Relaxed structures from a DFT study of an O vacancy holding one H in amorphous In-Ga oxide (In:Ga = 1:5)

They can include metastable forms and reference structures, such as a clean host or a free molecule. Learned potentials proposed many of the starting structures, and made any amorphous part.

A periodic cell (Ga60HIn12O107, charge +1), relaxed in r2SCAN:
180
Lattice="12.9808 0 0 0 12.9808 0 0 0 12.9808" pbc="T T T"
Ga 1.07 10.439 0.1
O 6.853 10.591 0.182
O 12.695 11.725 0.21
O 5.839 8.212 0.497
O 8.432 0.696 0.64
O 1.933 3.687 0.65
Ga 0.656 7.331 0.698
O 10.697 8.324 0.658
O 4.271 2.012 0.773
O 2.499 7.19 0.844
O 0.424 1.624 0.882
O 12.24 4.18 0.906
O 7.755 3.852 1.04
Ga 6.31 6.477 0.985
O 9.424 10.878 1.125
Ga 3.708 3.694 1.245
Ga 12.639 0.081 1.44
Ga 7.638 2.069 1.586
Ga 5.992 9.8 1.624
Ga 4.967 0.333 1.711
In 10.728 2.811 1.663
In 10.561 6.538 1.802
O 1.501 10.281 1.833
Ga 9.385 12.57 1.832
O 10.926 0.608 1.865
O 7.852 6.404 2.027
Ga 10.29 9.537 1.981
Ga 0.654 3.37 2.078
O 12.698 6.903 2.184
O 4.195 9.403 2.223
Ga 3.585 7.62 2.296
O 5.039 6.478 2.363
O 5.676 11.638 2.409
O 3.307 12.613 2.383
O 6.277 1.384 2.6
O 10.192 4.724 2.644
Ga 3.077 10.753 2.73
O 8.906 2.504 2.942
Ga 8.167 4.642 2.89
O 3.75 4.205 2.976
O 11.208 10.709 3.025
O 0.513 12.778 3.08
O 9.87 8.106 3.181
O 7.08 9.537 3.199
O 1.832 2.404 3.286
O 12.106 2.685 3.287
Ga 2.21 0.659 3.44
O 0.822 4.806 3.549
O 8.599 12.147 3.467
O 6.416 4.048 3.561
In 0.179 10.451 3.654
Ga 6.933 11.392 3.706
O 2.544 7.409 3.797
In 7.689 7.555 3.837
Ga 5.067 5.367 3.935
Ga 0.768 6.858 3.867
Ga 6.152 2.369 4.277
In 11.649 4.501 4.326
O 12.762 8.473 4.328
O 2.147 10.429 4.31
Ga 2.435 3.96 4.364
O 8.375 5.607 4.437
In 12.334 0.899 4.488
Ga 9.249 2.012 4.709
Ga 11.009 8.133 4.735
O 5.924 6.86 4.838
O 4.603 1.632 4.879
In 10.109 11.483 4.862
O 10.378 0.632 4.987
O 2.627 12.96 5.102
O 11.085 6.357 5.246
O 3.733 5.141 5.282
O 12.241 11.672 5.261
O 6.159 12.121 5.263
O 7.577 1.76 5.361
O 9.986 3.566 5.441
Ga 4.434 12.764 5.549
O 10.187 9.495 5.626
O 1.016 6.306 5.712
O 2.302 2.964 6.033
In 2.974 7.007 6.038
O 8.295 7.664 6.013
Ga 2.322 10.386 6.137
O 0.316 1.18 6.248
In 9.211 5.778 6.238
O 12.388 3.986 6.278
O 4.053 10.879 6.315
O 8.531 11.243 6.37
Ga 4.077 2.67 6.544
O 5.875 3.29 6.507
Ga 6.324 7.389 6.586
Ga 8.596 9.378 6.71
Ga 1.976 0.46 6.825
O 1.715 8.777 6.783
O 4.553 7.958 6.965
Ga 12.615 11.604 7.045
Ga 6.98 11.956 6.95
Ga 0.086 5.557 7.067
O 4.019 0.716 7.226
Ga 7.44 2.192 7.208
Ga 10.685 3.384 7.201
O 6.713 9.197 7.152
O 1.453 11.673 7.2
Ga 0.648 2.744 7.287
O 9.36 2.059 7.562
Ga 4.93 9.736 7.558
O 6.915 5.927 7.735
O 12.113 9.953 7.777
O 10.187 5.041 7.923
Ga 0.234 8.505 7.861
O 6.918 0.559 7.951
Ga 5.737 4.44 8.044
O 12.231 6.882 8.058
O 11.508 12.538 8.14
O 3.99 3.758 8.177
O 2.635 6.474 8.243
O 5.72 11.37 8.244
O 11.913 2.483 8.325
O 0.941 4.353 8.268
O 1.697 1.496 8.397
O 9.19 9.375 8.492
Ga 10.317 0.893 8.667
O 7.078 3.267 8.713
Ga 4.655 12.827 8.759
Ga 2.61 4.749 8.895
In 10.53 10.853 8.972
O 3.701 9.431 9.086
O 9.147 12.477 9.145
Ga 10.913 6.172 9.375
Ga 2.789 7.847 9.4
O 3.034 12.267 9.528
O 1.021 8.516 9.581
Ga 7.34 5.96 9.74
O 9.082 6.745 9.737
Ga 7.426 0.003 9.753
Ga 8.36 8.496 9.816
O 5.598 5.271 9.864
Ga 1.748 0.567 9.992
Ga 11.885 2.94 10.118
O 6.705 7.784 10.14
O 5.454 0.387 10.309
O 10.546 1.724 10.343
Ga 3.113 10.645 10.391
Ga 7.109 2.958 10.493
O 11.467 4.76 10.538
O 2.848 4.72 10.727
O 11.435 7.566 10.692
O 11.728 10.469 10.677
O 0.129 0.408 10.762
O 7.313 11.454 10.779
O 7.914 1.393 10.932
Ga 12.756 8.898 10.878
O 7.967 4.516 10.988
O 3.45 7.403 11.104
Ga 4.63 4.493 11.2
O 0.292 3.161 11.312
O 2.699 1.444 11.409
O 5.466 2.883 11.351
O 9.027 9.015 11.44
O 1.636 10.72 11.402
In 5.269 8.368 11.518
O 4.564 10.322 11.491
Ga 12.043 12.13 11.479
Ga 9.519 1.246 11.879
Ga 4.535 1.353 11.891
Ga 5.863 11.538 11.93
O 10.242 12.501 11.902
Ga 10.138 7.652 12.005
Ga 12.566 4.695 12.132
Ga 2.666 6.043 12.231
O 0.754 6.113 12.239
In 8.75 10.931 12.198
Ga 1.428 2.273 12.469
Ga 8.854 4.439 12.587
H 6.578 5.837 12.577
O 9.936 2.893 12.698
O 0.251 8.819 12.668
O 9.874 5.965 12.789
O 4.177 5.053 12.925
O 5.108 12.874 12.879

A periodic cell (Ga60HIn12O107, charge +1), relaxed in HSE06:
180
Lattice="12.9808 0 0 0 12.9808 0 0 0 12.9808" pbc="T T T"
Ga 1.06 10.434 0.1
O 6.864 10.573 0.196
O 12.697 11.728 0.205
O 5.821 8.212 0.505
O 8.43 0.702 0.65
O 1.93 3.661 0.654
Ga 0.657 7.327 0.693
O 10.7 8.321 0.67
O 4.27 1.998 0.764
O 2.497 7.205 0.834
O 0.443 1.601 0.882
O 12.246 4.147 0.898
Ga 6.295 6.485 1.006
O 7.765 3.857 1.057
O 9.44 10.885 1.115
Ga 3.701 3.675 1.244
Ga 12.634 0.078 1.441
Ga 7.646 2.075 1.596
Ga 5.986 9.797 1.637
Ga 4.967 0.332 1.705
In 10.724 2.813 1.666
O 10.923 0.61 1.849
In 10.568 6.542 1.813
O 1.485 10.298 1.836
Ga 9.384 12.572 1.831
O 7.827 6.409 2.049
Ga 10.287 9.54 1.981
Ga 0.654 3.349 2.077
O 12.7 6.885 2.173
O 4.183 9.413 2.227
Ga 3.572 7.63 2.295
O 5.012 6.478 2.369
O 5.686 11.642 2.401
O 3.314 12.611 2.398
O 6.271 1.398 2.592
O 10.203 4.73 2.641
Ga 3.058 10.755 2.73
O 8.915 2.506 2.946
Ga 8.168 4.651 2.895
O 3.765 4.176 2.974
O 11.204 10.7 3.033
O 0.5 12.787 3.088
O 9.863 8.109 3.173
O 7.062 9.53 3.211
O 1.833 2.398 3.284
O 12.104 2.675 3.283
Ga 2.202 0.655 3.44
O 8.6 12.119 3.458
O 6.425 4.053 3.581
O 0.82 4.798 3.553
In 0.17 10.454 3.659
Ga 6.929 11.386 3.706
O 2.525 7.423 3.787
Ga 5.065 5.366 3.933
Ga 0.761 6.859 3.863
In 7.687 7.55 3.85
Ga 6.158 2.369 4.277
In 11.664 4.489 4.321
O 12.751 8.478 4.296
O 2.129 10.45 4.312
Ga 2.441 3.958 4.355
O 8.398 5.61 4.438
In 12.32 0.894 4.49
Ga 9.255 2.016 4.711
Ga 11.006 8.144 4.719
O 5.944 6.844 4.84
O 4.624 1.629 4.897
In 10.101 11.474 4.861
O 10.369 0.621 4.96
O 2.636 12.975 5.102
O 11.102 6.363 5.211
O 3.715 5.169 5.254
O 12.224 11.668 5.263
O 6.154 12.114 5.261
O 7.585 1.78 5.364
O 10.015 3.556 5.436
O 10.178 9.49 5.622
Ga 4.436 12.77 5.558
O 1.01 6.327 5.709
O 2.321 2.969 6.027
In 2.962 7.017 6.028
O 8.301 7.657 6.022
Ga 2.316 10.395 6.136
O 0.319 1.204 6.225
In 9.26 5.8 6.213
O 12.394 4.002 6.277
O 4.043 10.887 6.317
O 8.521 11.228 6.362
O 5.876 3.282 6.527
Ga 4.085 2.658 6.555
Ga 6.313 7.381 6.589
Ga 8.591 9.37 6.72
Ga 1.964 0.466 6.81
O 1.698 8.792 6.779
O 4.54 7.977 6.919
Ga 6.983 11.961 6.945
Ga 12.601 11.597 7.045
Ga 0.095 5.565 7.063
O 4.019 0.715 7.231
Ga 7.442 2.194 7.214
Ga 10.691 3.39 7.2
O 6.708 9.177 7.16
O 1.436 11.684 7.182
Ga 0.656 2.756 7.278
Ga 4.927 9.738 7.544
O 9.368 2.066 7.564
O 6.871 5.943 7.759
O 12.105 9.955 7.784
O 6.938 0.555 7.948
O 10.195 5.054 7.902
Ga 0.23 8.511 7.865
Ga 5.741 4.436 8.054
O 12.235 6.882 8.059
O 11.484 12.536 8.123
O 3.993 3.771 8.172
O 0.962 4.363 8.249
O 2.647 6.49 8.241
O 5.721 11.372 8.228
O 11.923 2.504 8.322
O 1.69 1.489 8.384
O 9.179 9.39 8.504
Ga 10.304 0.891 8.671
O 7.088 3.272 8.719
Ga 4.656 12.82 8.756
Ga 2.622 4.766 8.886
In 10.526 10.858 8.973
O 3.695 9.434 9.077
O 9.146 12.476 9.157
Ga 10.916 6.17 9.377
Ga 2.785 7.856 9.402
O 3.041 12.264 9.534
O 1.013 8.511 9.584
Ga 7.331 5.964 9.749
O 9.082 6.736 9.723
Ga 7.422 0.014 9.762
Ga 8.377 8.483 9.825
O 5.604 5.253 9.886
Ga 1.753 0.565 9.981
Ga 11.886 2.945 10.112
O 6.725 7.779 10.18
O 5.459 0.405 10.289
O 10.558 1.722 10.34
Ga 3.13 10.643 10.394
Ga 7.104 2.971 10.499
O 11.482 4.761 10.54
O 2.852 4.737 10.716
O 11.43 7.565 10.7
O 11.733 10.474 10.666
O 0.142 0.378 10.751
O 7.32 11.483 10.812
O 7.924 1.411 10.923
Ga 12.749 8.897 10.877
O 7.958 4.525 11.008
O 3.458 7.408 11.1
Ga 4.62 4.481 11.206
O 0.289 3.142 11.313
O 2.699 1.441 11.4
O 5.462 2.877 11.353
O 9.045 9.018 11.441
O 1.67 10.692 11.421
In 5.272 8.356 11.528
O 4.597 10.309 11.466
Ga 12.037 12.13 11.479
Ga 4.535 1.342 11.881
Ga 9.52 1.25 11.875
O 10.239 12.503 11.9
Ga 10.145 7.653 12.022
Ga 5.875 11.52 11.957
Ga 12.585 4.676 12.135
Ga 2.672 6.053 12.226
In 8.754 10.926 12.202
O 0.763 6.097 12.251
Ga 1.428 2.257 12.468
Ga 8.851 4.445 12.6
H 6.551 5.826 12.6
O 9.922 2.892 12.71
O 0.244 8.813 12.666
O 9.86 5.976 12.809
O 4.154 5.037 12.923
O 5.101 12.864 12.87

A periodic cell (Ga60In12O108), relaxed in r2SCAN:
180
Lattice="12.9808 0 0 0 12.9808 0 0 0 12.9808" pbc="T T T"
O 4.098 5.062 0.052
Ga 1.085 10.469 0.086
O 6.871 10.668 0.247
O 12.71 11.753 0.2
O 5.812 8.311 0.56
O 10.678 8.295 0.567
O 8.432 0.697 0.666
O 1.876 3.697 0.727
Ga 0.671 7.392 0.666
O 4.223 2.033 0.8
O 2.496 7.286 0.823
O 0.32 1.677 0.91
O 12.197 4.282 0.947
Ga 6.16 6.531 0.923
O 7.746 3.836 1.052
O 9.437 10.869 1.104
Ga 3.661 3.707 1.285
Ga 12.633 0.081 1.459
Ga 7.639 2.057 1.635
Ga 4.947 0.39 1.71
In 10.733 2.799 1.71
In 10.681 6.491 1.714
Ga 5.977 9.866 1.664
O 1.492 10.293 1.828
Ga 9.397 12.553 1.83
O 10.93 0.596 1.926
O 7.702 6.388 1.909
Ga 10.318 9.508 1.912
Ga 0.608 3.436 2.146
O 12.738 6.96 2.166
O 4.884 6.422 2.264
Ga 3.546 7.687 2.304
O 4.186 9.455 2.29
O 5.653 11.697 2.432
O 3.282 12.651 2.38
O 6.255 1.42 2.628
O 10.148 4.75 2.64
Ga 3.045 10.8 2.745
Ga 8.115 4.706 2.85
O 8.925 2.506 2.957
O 3.731 4.132 3.042
O 11.215 10.682 2.989
O 9.879 8.056 3.083
O 0.525 12.799 3.092
O 7.092 9.609 3.2
O 12.067 2.766 3.349
O 1.743 2.418 3.364
Ga 2.228 0.694 3.483
O 8.607 12.17 3.47
O 6.415 4.073 3.594
O 0.801 4.855 3.594
In 7.695 7.627 3.709
In 0.157 10.436 3.66
Ga 6.923 11.467 3.724
O 2.53 7.46 3.819
Ga 5.018 5.372 3.869
Ga 0.774 6.871 3.892
O 8.386 5.74 4.348
O 12.729 8.451 4.347
O 2.114 10.444 4.319
Ga 6.141 2.402 4.363
Ga 2.41 3.99 4.421
In 11.538 4.562 4.398
In 12.382 0.95 4.497
O 5.844 6.945 4.598
Ga 9.271 2.041 4.723
Ga 10.961 8.097 4.684
O 4.566 1.601 4.837
In 10.121 11.535 4.863
O 10.43 0.69 4.981
O 2.615 12.956 5.133
O 7.61 1.711 5.34
O 3.73 5.218 5.281
O 10.966 6.378 5.326
O 12.244 11.685 5.257
O 6.197 12.148 5.304
O 9.893 3.635 5.516
O 10.11 9.478 5.492
Ga 4.455 12.773 5.57
O 1.029 6.345 5.751
O 8.093 7.768 6.003
O 2.307 2.991 6.06
In 2.999 7.072 6.064
Ga 2.316 10.439 6.142
O 0.316 1.212 6.29
O 12.357 4.028 6.328
In 8.988 5.773 6.278
O 4.049 10.915 6.305
O 5.892 3.163 6.442
Ga 6.274 7.245 6.357
O 8.763 11.379 6.512
Ga 4.079 2.664 6.563
Ga 8.605 9.456 6.639
O 1.741 8.809 6.785
Ga 1.976 0.486 6.856
O 4.713 8.038 6.919
O 6.755 9.797 6.958
Ga 12.608 11.63 7.045
Ga 6.977 11.721 7
Ga 0.129 5.568 7.108
O 3.998 0.75 7.233
Ga 7.468 2.047 7.194
O 6.946 5.759 7.248
O 1.443 11.696 7.233
Ga 0.648 2.776 7.347
Ga 10.651 3.445 7.274
O 9.404 2.026 7.573
Ga 4.937 9.814 7.583
O 12.092 9.949 7.71
Ga 0.228 8.511 7.838
O 6.979 0.418 7.931
Ga 5.886 4.409 7.985
O 10.105 5.109 7.977
O 4.083 3.807 8.123
O 12.247 6.879 8.085
O 2.73 6.537 8.237
O 11.516 12.541 8.168
O 1.05 4.395 8.279
O 1.698 1.521 8.435
O 11.934 2.568 8.373
O 9.236 9.248 8.414
O 5.579 11.415 8.412
Ga 10.304 0.863 8.705
O 7.092 3.127 8.673
Ga 4.616 12.921 8.806
Ga 2.745 4.798 8.896
In 10.493 10.824 8.905
O 3.654 9.463 9.055
O 9.178 12.446 9.276
Ga 10.893 6.162 9.407
Ga 2.762 7.89 9.434
O 0.99 8.542 9.57
O 3.023 12.326 9.592
O 5.776 5.235 9.715
Ga 7.401 0.007 9.752
Ga 8.327 8.515 9.772
Ga 1.736 0.608 10.046
O 6.639 7.913 9.988
O 9.038 6.756 10.069
Ga 11.888 2.935 10.177
O 5.441 0.648 10.262
O 10.544 1.725 10.36
Ga 7.285 6.034 10.434
Ga 3.146 10.673 10.395
Ga 7.068 2.914 10.468
O 11.467 4.765 10.571
O 11.719 10.498 10.628
O 3.05 4.84 10.718
O 11.418 7.572 10.674
O 0.102 0.455 10.787
O 7.237 11.499 10.811
O 7.916 1.373 10.947
Ga 12.712 8.915 10.861
O 8.067 4.37 11.034
O 3.412 7.489 11.135
Ga 4.868 4.755 11.315
O 0.305 3.197 11.354
O 9.001 9.083 11.389
O 1.662 10.77 11.402
O 2.676 1.494 11.459
O 5.511 3.026 11.462
In 5.302 8.329 11.539
O 4.57 10.309 11.516
Ga 12.03 12.142 11.468
Ga 9.51 1.238 11.893
Ga 4.543 1.468 11.883
Ga 10.035 7.613 11.918
Ga 5.832 11.537 12.005
O 10.255 12.514 11.963
O 6.206 6.16 12.056
Ga 12.567 4.728 12.159
O 0.772 6.134 12.236
Ga 2.682 6.074 12.228
In 8.733 10.976 12.181
Ga 1.402 2.288 12.535
Ga 8.905 4.358 12.637
O 0.235 8.866 12.641
O 10.002 2.847 12.74
O 9.852 5.934 12.786
O 5.097 12.945 12.856

A periodic cell (Ga60HIn12O107, net moment 1 μB), relaxed in r2SCAN:
180
Lattice="12.9808 0 0 0 12.9808 0 0 0 12.9808" pbc="T T T"
Ga 0.996 10.423 0.033
O 12.743 11.799 0.069
O 6.264 9.81 0.161
O 10.384 8.291 0.494
O 8.405 0.762 0.609
Ga 0.684 7.388 0.617
O 4.545 2.115 0.761
O 2.504 7.421 0.807
O 0.516 1.634 0.948
O 2.123 3.687 0.877
O 9.134 10.851 0.85
O 7.738 3.871 1.017
O 12.383 4.114 1.051
Ga 5.674 6.291 1.092
Ga 12.659 0.081 1.395
Ga 3.869 3.657 1.544
Ga 7.655 2.099 1.617
Ga 5.062 0.386 1.711
O 10.912 0.614 1.706
In 10.748 2.822 1.661
Ga 9.397 12.529 1.662
In 10.757 6.557 1.775
O 5.12 7.913 1.801
Ga 10.002 9.533 1.817
O 1.414 10.28 1.771
O 7.342 6.271 1.943
Ga 5.713 9.789 1.934
O 12.781 6.942 2.133
Ga 0.673 3.314 2.216
O 4.605 5.247 2.223
O 5.918 11.73 2.245
Ga 3.359 8.14 2.325
O 3.916 9.936 2.465
O 3.392 12.957 2.532
O 10.095 4.801 2.555
O 6.344 1.396 2.676
Ga 8.064 4.677 2.82
Ga 2.674 11.248 2.824
O 8.92 2.552 2.948
O 10.985 10.661 2.855
O 9.757 8.048 3.026
O 0.379 12.509 2.974
O 7.049 9.62 3.296
O 11.948 2.763 3.357
O 3.598 3.155 3.353
O 8.665 12.204 3.375
O 0.907 4.821 3.569
In 7.584 7.588 3.603
In 12.94 10.432 3.563
O 1.35 2.166 3.663
Ga 6.995 11.511 3.696
Ga 3.006 1.338 3.803
O 6.468 3.959 3.771
O 2.499 7.519 3.809
Ga 0.757 6.858 3.86
Ga 5.106 5.22 4.019
In 11.422 4.506 4.35
O 8.356 5.749 4.292
O 12.641 8.425 4.266
O 1.895 10.503 4.33
In 12.646 0.939 4.381
Ga 6.211 2.268 4.436
Ga 2.316 3.986 4.542
O 5.743 6.893 4.524
Ga 10.88 8.085 4.622
Ga 9.331 1.967 4.663
O 4.673 1.351 4.847
In 10.127 11.599 4.825
O 10.591 0.708 4.882
O 2.651 0.003 5.162
O 3.659 5.196 5.198
O 10.944 6.354 5.247
O 12.203 11.612 5.255
O 6.234 12.048 5.32
O 7.689 1.607 5.393
O 10.063 9.482 5.421
O 9.82 3.59 5.505
O 1.017 6.313 5.697
Ga 4.462 12.596 5.652
O 8.032 7.742 5.926
In 2.956 7.112 6.014
O 2.388 2.887 6.107
Ga 2.206 10.45 6.113
O 12.346 3.96 6.242
In 8.949 5.73 6.222
Ga 6.239 7.241 6.281
O 3.989 10.829 6.271
O 0.288 1.099 6.364
O 5.859 3.061 6.461
Ga 8.566 9.428 6.541
O 8.804 11.372 6.544
O 1.677 8.796 6.74
Ga 4.101 2.609 6.763
Ga 2.014 0.488 6.868
O 4.695 8.023 6.867
Ga 0.025 5.55 7.003
O 6.756 9.767 6.999
Ga 7.009 11.69 7.036
Ga 12.622 11.787 7.01
Ga 7.502 1.974 7.233
Ga 10.641 3.362 7.222
O 6.873 5.732 7.152
O 4.061 0.709 7.297
O 1.453 11.713 7.28
Ga 0.594 2.718 7.356
O 9.403 1.965 7.619
Ga 4.896 9.784 7.567
O 12.139 10.038 7.7
O 10.123 5.043 7.833
Ga 0.173 8.53 7.8
O 7.03 0.353 8.016
Ga 5.926 4.444 8.032
O 12.177 6.899 7.966
O 11.445 12.587 8.145
O 4.121 3.889 8.209
O 1.014 4.407 8.156
O 2.711 6.58 8.201
O 9.262 9.224 8.299
O 1.789 1.604 8.429
O 11.937 2.57 8.371
O 5.557 11.366 8.405
O 7.093 3.137 8.652
In 10.457 10.835 8.697
Ga 10.255 0.851 8.819
Ga 2.65 4.848 8.823
O 3.505 9.501 8.937
Ga 4.62 12.857 8.871
Ga 10.851 6.164 9.241
Ga 2.687 7.923 9.423
O 9.167 12.356 9.439
O 9.008 6.736 9.533
O 0.859 8.457 9.564
O 2.995 12.373 9.64
Ga 8.402 8.496 9.677
O 5.885 5.366 9.846
Ga 7.349 12.906 9.891
Ga 1.782 0.73 10.056
Ga 11.896 3.011 10.166
O 6.785 7.968 10.248
O 5.485 0.544 10.311
Ga 3.036 10.672 10.326
O 10.544 1.794 10.387
O 11.526 4.842 10.398
Ga 7.115 2.894 10.452
Ga 7.522 6.049 10.504
O 0.098 0.496 10.608
O 11.184 7.684 10.593
O 2.912 4.84 10.651
O 11.494 10.532 10.66
Ga 12.585 8.942 10.844
O 7.941 1.363 10.929
O 8.127 4.294 10.997
Ga 4.701 4.613 11.059
O 3.421 7.563 11.093
O 7.299 11.494 11.123
O 5.452 2.971 11.26
O 4.519 10.36 11.334
O 1.511 10.586 11.289
Ga 12.069 12.23 11.378
O 2.712 1.573 11.495
O 0.235 3.257 11.452
In 5.314 8.453 11.712
In 9.214 10.896 11.725
Ga 9.504 1.334 11.944
Ga 4.595 1.415 11.909
Ga 10.039 7.256 11.983
O 10.352 12.644 11.994
Ga 2.727 6.163 12.187
O 8.374 6.469 12.175
Ga 5.82 11.345 12.202
Ga 12.4 4.798 12.26
O 0.81 6.09 12.267
H 6.043 6.979 12.544
Ga 1.469 2.446 12.588
Ga 8.927 4.568 12.64
O 0.046 8.838 12.65
O 9.981 2.969 12.722
O 4.356 5.311 12.746
O 10.7 5.663 12.791
O 5.061 12.837 12.885

A periodic cell (Ga60HIn12O107, net moment 1 μB), relaxed in HSE06:
180
Lattice="12.9808 0 0 0 12.9808 0 0 0 12.9808" pbc="T T T"
Ga 0.992 10.421 0.044
O 12.746 11.8 0.084
O 6.246 9.825 0.164
O 10.394 8.279 0.505
O 8.402 0.763 0.608
Ga 0.687 7.371 0.621
O 4.543 2.11 0.761
O 2.502 7.426 0.805
O 2.127 3.671 0.881
O 9.143 10.851 0.866
O 0.521 1.623 0.952
O 7.763 3.87 1.028
O 12.391 4.09 1.048
Ga 5.664 6.292 1.089
Ga 12.654 0.083 1.407
Ga 7.668 2.1 1.625
Ga 3.861 3.632 1.561
Ga 5.059 0.384 1.714
O 10.904 0.62 1.681
In 10.754 2.823 1.664
Ga 9.39 12.537 1.668
In 10.76 6.556 1.783
O 5.11 7.911 1.787
Ga 10.016 9.529 1.817
O 1.412 10.314 1.78
O 7.328 6.271 1.946
Ga 5.709 9.79 1.937
O 12.781 6.911 2.127
Ga 0.682 3.322 2.226
O 4.616 5.221 2.21
Ga 3.357 8.139 2.321
O 5.912 11.729 2.255
O 3.914 9.929 2.463
O 10.094 4.806 2.553
O 3.398 12.955 2.554
O 6.341 1.407 2.667
Ga 8.061 4.687 2.818
Ga 2.687 11.244 2.829
O 8.936 2.541 2.949
O 10.994 10.647 2.861
O 9.757 8.047 3.02
O 0.333 12.523 3
O 7.036 9.612 3.297
O 11.945 2.785 3.364
O 3.599 3.146 3.363
O 8.659 12.188 3.368
O 0.939 4.823 3.565
In 7.587 7.588 3.595
In 12.941 10.444 3.575
O 1.348 2.162 3.654
Ga 6.99 11.504 3.704
Ga 2.999 1.339 3.819
O 6.475 3.959 3.778
O 2.497 7.526 3.803
Ga 0.762 6.853 3.852
Ga 5.115 5.224 4.007
O 12.639 8.422 4.228
O 8.362 5.757 4.29
O 1.89 10.525 4.335
In 12.638 0.968 4.384
Ga 6.213 2.265 4.434
In 11.383 4.502 4.361
Ga 2.334 3.999 4.543
O 5.762 6.889 4.51
Ga 10.886 8.09 4.612
Ga 9.331 1.957 4.665
In 10.126 11.59 4.809
O 10.591 0.697 4.856
O 4.674 1.358 4.86
O 2.65 0.016 5.178
O 3.667 5.22 5.179
O 10.937 6.357 5.23
O 12.182 11.582 5.271
O 6.202 12.03 5.317
O 7.689 1.609 5.393
O 10.072 9.474 5.422
O 9.815 3.579 5.511
O 1.019 6.326 5.692
Ga 4.449 12.606 5.67
O 8.025 7.756 5.927
In 2.95 7.12 6.006
O 2.406 2.901 6.098
Ga 2.198 10.454 6.116
O 12.332 3.98 6.243
In 8.941 5.75 6.217
O 0.286 1.141 6.349
Ga 6.233 7.245 6.267
O 3.972 10.835 6.277
O 8.74 11.365 6.442
O 5.869 3.053 6.472
Ga 8.568 9.447 6.528
O 1.665 8.801 6.739
Ga 4.109 2.603 6.76
O 4.687 8.033 6.833
Ga 1.981 0.491 6.866
Ga 0.034 5.552 6.992
Ga 6.988 11.685 7.028
Ga 12.591 11.728 7.021
O 6.869 5.74 7.139
O 6.756 9.753 7.057
Ga 7.504 1.966 7.235
Ga 10.633 3.373 7.229
O 4.052 0.718 7.307
O 1.424 11.717 7.264
Ga 0.589 2.731 7.359
O 9.408 1.965 7.622
Ga 4.886 9.789 7.561
O 12.13 10.008 7.737
O 10.11 5.059 7.817
Ga 0.182 8.516 7.817
O 7.042 0.344 8.014
Ga 5.941 4.439 8.023
O 12.187 6.887 7.971
O 1.038 4.416 8.133
O 11.43 12.56 8.146
O 4.134 3.9 8.194
O 2.727 6.591 8.194
O 9.253 9.279 8.299
O 1.772 1.597 8.426
O 11.939 2.603 8.374
O 5.536 11.385 8.385
O 7.1 3.133 8.655
Ga 10.241 0.831 8.813
Ga 2.669 4.859 8.807
In 10.498 10.814 8.8
O 3.505 9.504 8.935
Ga 4.606 12.865 8.876
Ga 10.854 6.16 9.236
Ga 2.701 7.924 9.422
O 9.158 12.343 9.421
O 9.007 6.739 9.516
O 0.871 8.438 9.574
Ga 8.361 8.473 9.593
O 2.989 12.373 9.649
O 5.91 5.358 9.847
Ga 7.347 12.91 9.887
Ga 1.776 0.731 10.057
Ga 11.88 3.013 10.17
O 5.479 0.553 10.307
O 6.796 7.967 10.264
Ga 3.042 10.671 10.331
O 10.551 1.775 10.379
O 11.515 4.842 10.401
Ga 7.11 2.895 10.453
Ga 7.539 6.044 10.514
O 0.105 0.473 10.62
O 2.933 4.865 10.633
O 11.187 7.683 10.596
O 11.552 10.523 10.678
O 7.946 1.366 10.918
Ga 12.606 8.925 10.858
O 8.121 4.288 11.012
Ga 4.713 4.625 11.053
O 3.436 7.577 11.09
O 7.287 11.512 11.131
O 5.446 2.975 11.262
O 4.538 10.354 11.312
O 1.541 10.558 11.315
Ga 12.07 12.224 11.4
O 2.704 1.578 11.494
O 0.222 3.251 11.454
In 5.325 8.458 11.716
In 9.169 10.902 11.761
Ga 9.505 1.328 11.939
Ga 4.585 1.42 11.91
Ga 10.064 7.249 11.993
O 10.338 12.627 11.974
Ga 2.74 6.182 12.175
O 8.406 6.46 12.167
Ga 5.805 11.353 12.199
Ga 12.41 4.791 12.268
O 0.824 6.078 12.273
H 6.076 7.003 12.538
Ga 1.457 2.44 12.593
Ga 8.94 4.559 12.642
O 9.984 2.957 12.728
O 4.372 5.349 12.725
O 0.058 8.827 12.662
O 10.718 5.657 12.804
O 5.048 12.838 12.885
